Relaxed crystal structures

ZnIn2O4 (Fd-3m), relaxed in r2SCANh:
{"group": "Fd-3m", "origin": 2, "cell": {"a": 8.899}, "sites": [["Zn", "8a", 0.125, 0.125, 0.125], ["In", "16d", 0.5, 0.5, 0.5], ["O", "32e", 0.2562, 0.2562, 0.2562]]}

PbZn7In16O32 (P-43m), relaxed in r2SCANh:
{"group": "P-43m", "cell": {"a": 8.971}, "sites": [["Pb", "1a", 0, 0, 0], ["Zn", "3c", 0, 0.5, 0.5], ["Zn", "4e", 0.2504, 0.2504, 0.2504], ["In", "4e", 0.6241, 0.6241, 0.6241], ["In", "12i", 0.129, 0.129, 0.6174], ["O", "4e", 0.3812, 0.3812, 0.3812], ["O", "4e", 0.8515, 0.8515, 0.8515], ["O", "12i", 0.1168, 0.1168, 0.3782], ["O", "12i", 0.3723, 0.3723, 0.8668]]}

Zn7PdIn16O32 (P-43m), relaxed in r2SCANh:
{"group": "P-43m", "cell": {"a": 8.93}, "sites": [["Zn", "3c", 0, 0.5, 0.5], ["Zn", "4e", 0.2498, 0.2498, 0.2498], ["Pd", "1a", 0, 0, 0], ["In", "4e", 0.6246, 0.6246, 0.6246], ["In", "12i", 0.1266, 0.1266, 0.6217], ["O", "4e", 0.3811, 0.3811, 0.3811], ["O", "4e", 0.8607, 0.8607, 0.8607], ["O", "12i", 0.1179, 0.1179, 0.38], ["O", "12i", 0.3702, 0.3702, 0.868]]}

AgZn7In16O32 (P-43m), relaxed in r2SCANh:
{"group": "P-43m", "cell": {"a": 8.934}, "sites": [["Ag", "1a", 0, 0, 0], ["Zn", "3c", 0, 0.5, 0.5], ["Zn", "4e", 0.2496, 0.2496, 0.2496], ["In", "4e", 0.6245, 0.6245, 0.6245], ["In", "12i", 0.1267, 0.1267, 0.6213], ["O", "4e", 0.3811, 0.3811, 0.3811], ["O", "4e", 0.8593, 0.8593, 0.8593], ["O", "12i", 0.1179, 0.1179, 0.38], ["O", "12i", 0.3705, 0.3705, 0.8678]]}

HgZn7In16O32 (P-43m), relaxed in r2SCANh:
{"group": "P-43m", "cell": {"a": 8.944}, "sites": [["Hg", "1a", 0, 0, 0], ["Zn", "3c", 0, 0.5, 0.5], ["Zn", "4e", 0.2498, 0.2498, 0.2498], ["In", "4e", 0.6244, 0.6244, 0.6244], ["In", "12i", 0.1273, 0.1273, 0.6202], ["O", "4e", 0.3811, 0.3811, 0.3811], ["O", "4e", 0.857, 0.857, 0.857], ["O", "12i", 0.1176, 0.1176, 0.3794], ["O", "12i", 0.3709, 0.3709, 0.8676]]}

Zn7MnIn16O32 (P-43m), relaxed in r2SCANh:
{"group": "P-43m", "cell": {"a": 8.914}, "sites": [["Zn", "3c", 0, 0.5, 0.5], ["Zn", "4e", 0.2501, 0.2501, 0.2501], ["Mn", "1a", 0, 0, 0], ["In", "4e", 0.6248, 0.6248, 0.6248], ["In", "12i", 0.1259, 0.1259, 0.6235], ["O", "4e", 0.3812, 0.3812, 0.3812], ["O", "4e", 0.8652, 0.8652, 0.8652], ["O", "12i", 0.1184, 0.1184, 0.3805], ["O", "12i", 0.3696, 0.3696, 0.8684]]}

CuZn7In16O32 (P-43m), relaxed in r2SCANh:
{"group": "P-43m", "cell": {"a": 8.9}, "sites": [["Cu", "1a", 0, 0, 0], ["Zn", "3c", 0, 0.5, 0.5], ["Zn", "4e", 0.2499, 0.2499, 0.2499], ["In", "4e", 0.625, 0.625, 0.625], ["In", "12i", 0.125, 0.125, 0.6249], ["O", "4e", 0.3812, 0.3812, 0.3812], ["O", "4e", 0.8687, 0.8687, 0.8687], ["O", "12i", 0.1188, 0.1188, 0.3812], ["O", "12i", 0.3688, 0.3688, 0.8688]]}

Zn7In16VO32 (P-43m), relaxed in r2SCANh:
{"group": "P-43m", "cell": {"a": 8.92}, "sites": [["Zn", "3c", 0, 0.5, 0.5], ["Zn", "4e", 0.2506, 0.2506, 0.2506], ["In", "4e", 0.6249, 0.6249, 0.6249], ["In", "12i", 0.1252, 0.1252, 0.6235], ["V", "1a", 0, 0, 0], ["O", "4e", 0.381, 0.381, 0.381], ["O", "4e", 0.8741, 0.8741, 0.8741], ["O", "12i", 0.118, 0.118, 0.3798], ["O", "12i", 0.3674, 0.3674, 0.8695]]}

Zn7In16AlO32 (P-43m), relaxed in r2SCANh:
{"group": "P-43m", "cell": {"a": 8.898}, "sites": [["Zn", "3c", 0, 0.5, 0.5], ["Zn", "4e", 0.2505, 0.2505, 0.2505], ["In", "4e", 0.6252, 0.6252, 0.6252], ["In", "12i", 0.1239, 0.1239, 0.6259], ["Al", "1a", 0, 0, 0], ["O", "4e", 0.3812, 0.3812, 0.3812], ["O", "4e", 0.8808, 0.8808, 0.8808], ["O", "12i", 0.1187, 0.1187, 0.3809], ["O", "12i", 0.3665, 0.3665, 0.8699]]}
